Relaxed structures: P4/nmm PrOI(001) on Fm-3m MgO(100)

1 cell of PrOI(001) on 2 of MgO(100), with [010] along [001]; the film is strained by +1.9% and +1.9% in the plane and +1.3% along its normal. The learned potential PET-MAD placed the film on the substrate, for up to three pairs of terminations. DFT then relaxed up to 6 Å on each side of the interface, with the rest of the substrate held and the rest of the film rigid, and the same atoms of each slab alone.

The interface (4 I, 18 Mg, 22 O and 4 Pr atoms), relaxed in r2SCAN+rVV10:
48
Lattice="2.9591 2.9591 0 -2.9591 2.9591 0 0 0 50.4" pbc="T T F"
O 1.477 1.479 7.432
Mg -0.003 2.959 7.448
Mg 2.956 2.959 7.448
O 1.477 4.438 7.432
Mg 1.477 1.479 9.536
Mg 1.477 4.439 9.536
O -0.003 2.958 9.555
O 2.956 2.959 9.555
O 1.478 1.479 11.649
Mg -0.002 2.959 11.631
Mg 2.957 2.959 11.631
O 1.478 4.438 11.649
O 0 0 13.731
Mg -1.48 1.48 13.731
Mg 1.48 1.48 13.731
O 0 2.959 13.731
Mg 0 0 15.823
O -1.48 1.48 15.823
O 1.48 1.48 15.823
Mg 0 2.959 15.823
O 0 0 17.916
Mg -1.48 1.48 17.916
Mg 1.48 1.48 17.916
O 0 2.959 17.916
Mg 0 0 20.015
O -1.48 1.479 20.017
O 1.48 1.479 20.017
Mg 0 2.959 20.014
O 0 0 22.116
Mg -1.479 1.479 22.119
Mg 1.48 1.479 22.119
O 0 2.959 22.114
Mg 0 0 24.207
O -1.479 1.479 24.243
O 1.48 1.479 24.243
Mg 0 2.959 24.19
I 0.007 5.903 27.532
Pr 0.008 2.943 29.38
O -1.472 4.423 30.526
O 1.487 4.423 30.526
Pr 0.008 5.903 31.666
I 0.007 2.937 33.532
I 0.006 5.898 36.881
Pr 0.007 2.941 38.748
O -1.471 4.417 39.927
O 1.484 4.417 39.924
Pr 0.005 5.896 41.095
I 0.005 2.932 43.003

The strained slab of P4/nmm PrOI(001) alone (4 I, 4 O and 4 Pr atoms), relaxed in r2SCAN+rVV10:
12
Lattice="2.9591 2.9591 0 -2.9591 2.9591 0 0 0 28.8" pbc="T T F"
I 0.009 5.902 6.707
Pr 0.009 2.944 8.573
O -1.47 4.423 9.716
O 1.489 4.423 9.716
Pr 0.009 5.903 10.859
I 0.009 2.937 12.725
I 0.008 5.898 16.074
Pr 0.009 2.942 17.942
O -1.469 4.417 19.121
O 1.485 4.418 19.117
Pr 0.007 5.896 20.288
I 0.006 2.933 22.196
